Relaxed surfaces of MgWO4 (P-1)

Miller indices refer to the conventional cell with roughly a = 5.3 Å, b = 5.1 Å, c = 6.7 Å, alpha = 62.0°, beta = 83.5°, gamma = 80.7°. A slab's termination, or an adsorbate's site, needn't be the most stable one. Unless it was free, the lattice is the bulk crystal's, which may come from another functional.

A (110) slab (6 Mg, 24 O and 6 W atoms), relaxed in r2SCAN:
36
Lattice="6.72 0 0 1.7849 6.5001 0 0 0 26.0903" pbc="T T F"
O 0.24 0.8 6.915
O 2.776 5.026 8.398
W 0.58 0.254 8.495
O 6.98 3.558 8.887
O 2.062 1.209 9.106
Mg 2.252 3.269 9.075
O 5.806 0.46 9.479
O 4.226 2.757 9.477
Mg 3.887 0.743 9.907
W 5.688 3.621 10.078
O 5.246 5.321 10.532
O 2.161 3.66 11.066
O 6.211 2.793 11.53
O 3.389 1.21 11.914
O 2.657 6.331 12.44
W 2.811 2.841 12.459
Mg 4.657 5.841 12.567
O 4.202 3.846 13.033
O 6.69 5.27 13.058
Mg 6.234 3.275 13.524
W 8.081 6.275 13.632
O 1.515 2.784 13.65
O 5.718 1.406 14.176
O 4.681 6.323 14.561
O 2.01 5.456 15.025
O 5.645 3.795 15.558
W 5.204 5.494 16.013
Mg 5.22 1.873 16.183
O 3.301 2.155 16.611
O 6.665 6.359 16.613
O 7.045 1.406 16.984
Mg 1.92 5.846 17.015
O 3.912 5.557 17.203
W 1.807 2.362 17.596
O 1.395 4.089 17.693
O 2.147 1.815 19.176

A (100) slab (4 Mg, 16 O and 4 W atoms), relaxed in r2SCAN:
24
Lattice="5.0603 0 0 1.8907 5.9256 0 0 0 24.1124" pbc="T T F"
O 1.563 2.68 7.453
O 2.39 5.831 7.629
Mg 2.96 3.987 8.211
W 0.615 1.511 8.394
O 4.04 2.226 8.777
O 4.705 4.842 8.924
O 1.427 1.311 9.934
O 2.109 3.98 10.067
W 5.544 4.676 10.449
Mg 3.098 2.194 10.715
O 3.834 0.356 11.145
O 4.594 3.536 11.48
O 2.357 2.39 12.632
O 3.117 5.57 12.968
Mg 3.853 3.731 13.397
W 1.407 1.25 13.663
O 4.842 1.945 14.045
O 5.524 4.614 14.179
O 2.246 1.083 15.189
O 2.911 3.7 15.336
W 6.336 4.414 15.719
Mg 3.991 1.938 15.902
O 4.561 0.094 16.484
O 5.388 3.245 16.659

A (010) slab (6 Mg, 24 O and 6 W atoms), relaxed in r2SCAN:
36
Lattice="5.3405 0 0 0.7573 6.6772 0 0 0 27.0256" pbc="T T F"
O 1.587 2.249 7.329
O 1.261 5.164 7.504
Mg 0.856 0.433 7.747
O 4.467 0.976 8.362
W 1.744 3.684 8.381
O 3.422 3.894 8.854
O 1.93 0.179 9.329
W 3.564 0.596 9.83
O 0.846 3.327 9.912
O 4.995 5.852 10.622
Mg 4.382 3.93 10.72
O 3.473 2.055 10.898
O 2.649 4.616 11.775
Mg 1.734 2.715 11.851
O 1.129 0.77 12.095
O 5.319 3.415 12.618
W 2.513 6.016 12.914
O 4.147 6.389 13.399
O 2.765 2.598 13.627
W 4.398 2.971 14.112
O 1.592 5.572 14.408
O 5.025 1.539 14.931
Mg 5.178 6.272 15.174
O 4.263 4.371 15.25
O 2.681 0.255 16.128
Mg 2.529 5.057 16.305
O 1.916 3.135 16.404
O 0.725 5.66 17.114
W 2.59 1.714 17.196
O 4.224 2.131 17.696
O 3.489 5.093 18.172
W 5.167 5.303 18.645
O 1.687 1.334 18.664
Mg 5.298 1.877 19.279
O 5.65 3.823 19.522
O 4.567 0.061 19.697

A (001) slab (4 Mg, 16 O and 4 W atoms), relaxed in r2SCAN:
24
Lattice="5.0603 0 0 0.8587 5.271 0 0 0 27.1972" pbc="T T F"
O 4.767 4.365 7.478
O 3.395 2.173 8.66
W 4.377 3.618 8.958
O 0.871 3.125 9.802
Mg 2.022 1.441 9.912
O 3.394 4.783 9.991
O 0.481 0.725 11.25
Mg 2.017 4.095 11.432
O 3.028 2.255 11.486
W 4.607 1.867 12.292
O 5.477 3.37 12.46
O 2.849 4.534 13.284
O 4.349 1.239 13.913
O 1.721 2.403 14.737
W 2.591 3.906 14.905
O 4.17 3.517 15.711
Mg 5.181 1.678 15.765
O 1.657 5.048 15.947
O 3.804 0.99 17.206
Mg 5.176 4.332 17.285
O 1.266 2.648 17.395
W 2.821 2.155 18.239
O 3.803 3.6 18.538
O 2.431 1.408 19.719
